Relaxed crystal structures

BaSi(PO4)2 (C2/m), relaxed in r2SCAN:
{"group": "C2/m", "cell": {"a": 7.903, "b": 4.974, "c": 7.658, "beta": 94.72}, "sites": [["Ba", "2c", 0, 0, 0.5], ["Si", "2a", 0, 0, 0], ["P", "4i", 0.3657, 0, 0.1909], ["O", "4i", 0.2171, 0, 0.0524], ["O", "4i", 0.3203, 0, 0.3793], ["O", "8j", 0.4767, 0.2522, 0.1652]]}

NaBa2B17C (P4mm), relaxed in r2SCAN:
{"group": "P4mm", "cell": {"a": 4.232, "c": 12.43}, "sites": [["Na", "1a", 0, 0, -0.021], ["Ba", "1a", 0, 0, 0.3282], ["Ba", "1a", 0, 0, 0.6719], ["C", "1b", 0.5, 0.5, 0.0629], ["B", "4f", 0.2061, 0.5, 0.1517], ["B", "1b", 0.5, 0.5, 0.2541], ["B", "1b", 0.5, 0.5, 0.3951], ["B", "4f", 0.205, 0.5, 0.496], ["B", "1b", 0.5, 0.5, 0.5973], ["B", "1b", 0.5, 0.5, 0.7388], ["B", "4f", 0.2036, 0.5, 0.8395], ["B", "1b", 0.5, 0.5, 0.9362]]}

NaBa2B17C (Cm), relaxed in r2SCAN:
{"group": "Cm", "cell": {"a": 10.249, "b": 5.985, "c": 7.275, "beta": 91.19}, "sites": [["Na", "2a", 0, 0, 0], ["Ba", "2a", 0.3297, 0, 0.322], ["Ba", "2a", 0.6677, 0, 0.6542], ["B", "2a", 0.1001, 0, 0.5886], ["B", "2a", 0.2377, 0, 0.7259], ["B", "2a", 0.5615, 0, 0.0489], ["B", "2a", 0.7589, 0, 0.2539], ["B", "2a", 0.8969, 0, 0.3956], ["B", "4b", 0.045, 0.1467, 0.3897], ["B", "4b", 0.1106, 0.351, 0.248], ["B", "4b", 0.2134, 0.3518, 0.0554], ["B", "4b", 0.2853, 0.1465, 0.9231], ["B", "4b", 0.3855, 0.1474, 0.7313], ["B", "4b", 0.4533, 0.353, 0.5948], ["C", "2a", 0.4285, 0, 0.9197]]}

BaB2C4 (Cmcm), relaxed in r2SCAN:
{"group": "Cmcm", "cell": {"a": 7.94, "b": 4.573, "c": 10.337}, "sites": [["Ba", "4a", 0, 0, 0], ["B", "8g", 0.1677, 0.7689, 0.25], ["C", "4c", 0, 0.2721, 0.25], ["C", "4c", 0, 0.5906, 0.25], ["C", "8g", 0.1594, 0.1111, 0.25]]}

BaB3C2N (Cmcm), relaxed in r2SCAN:
{"group": "Cmcm", "cell": {"a": 7.976, "b": 4.613, "c": 10.269}, "sites": [["Ba", "4a", 0, 0, 0], ["C", "8g", 0.166, 0.782, 0.25], ["N", "4c", 0, 0.2803, 0.25], ["B", "4c", 0, 0.6069, 0.25], ["B", "8g", 0.1663, 0.1195, 0.25]]}

BaB3C2N (Amm2), relaxed in r2SCAN:
{"group": "Amm2", "cell": {"a": 5.129, "b": 7.977, "c": 4.611}, "sites": [["Ba", "2a", 0, 0, 0], ["C", "4e", 0.5, 0.1659, 0.7713], ["N", "2b", 0.5, 0, 0.2693], ["B", "2b", 0.5, 0, 0.5964], ["B", "4e", 0.5, 0.1663, 0.1086]]}

BaB3C2N (C2), relaxed in SCAN:
{"group": "C2", "cell": {"a": 7.922, "b": 4.584, "c": 5.252, "beta": 102.45}, "sites": [["Ba", "2a", 0, 0, 0], ["B", "2b", 0, 0.4106, 0.5], ["B", "4c", 0.1679, 0.8994, 0.5149], ["C", "4c", 0.1695, 0.2365, 0.5236], ["N", "2b", 0, 0.7387, 0.5]]}

BaB3C2N (C2), relaxed in r2SCAN:
{"group": "C2", "cell": {"a": 7.934, "b": 4.594, "c": 5.251, "beta": 102.37}, "sites": [["Ba", "2a", 0, 0, 0], ["B", "2b", 0, 0.4016, 0.5], ["B", "4c", 0.1679, 0.8902, 0.5146], ["C", "4c", 0.1697, 0.2275, 0.5252], ["N", "2b", 0, 0.7297, 0.5]]}

BaB2C4 (C2), relaxed in SCAN:
{"group": "C2", "cell": {"a": 7.895, "b": 4.554, "c": 5.263, "beta": 99.88}, "sites": [["Ba", "2a", 0, 0, 0], ["C", "2b", 0, 0.4392, 0.5], ["C", "4c", 0.1611, 0.9192, 0.5152], ["B", "4c", 0.1681, 0.2609, 0.5075], ["C", "2b", 0, 0.7589, 0.5]]}

BaB3C2N (C2), relaxed in r2SCAN:
{"group": "C2", "cell": {"a": 7.975, "b": 4.594, "c": 5.644, "beta": 114.32}, "sites": [["Ba", "2a", 0, 0, 0], ["B", "2b", 0, 0.7581, 0.5], ["B", "4c", 0.1664, 0.254, 0.5093], ["C", "4c", 0.1632, 0.5885, 0.4863], ["N", "2b", 0, 0.0879, 0.5]]}

BaB3C2N (Pmma), relaxed in r2SCAN:
{"group": "Pmma", "cell": {"a": 8.124, "b": 4.75, "c": 4.772}, "sites": [["Ba", "2a", 0, 0, 0], ["B", "4j", 0.0985, 0.5, 0.6289], ["C", "4j", 0.0922, 0.5, 0.3057], ["N", "2f", 0.25, 0.5, 0.8068], ["B", "2f", 0.25, 0.5, 0.1286]]}

BaB3C2N (C2/c), relaxed in r2SCAN:
{"group": "C2/c", "cell": {"a": 7.937, "b": 4.595, "c": 10.505, "beta": 102.12}, "sites": [["Ba", "4a", 0, 0, 0], ["B", "4e", 0, 0.6161, 0.25], ["B", "8f", 0.1677, 0.1279, 0.2568], ["C", "8f", 0.1696, 0.7906, 0.2625], ["N", "4e", 0, 0.2885, 0.25]]}
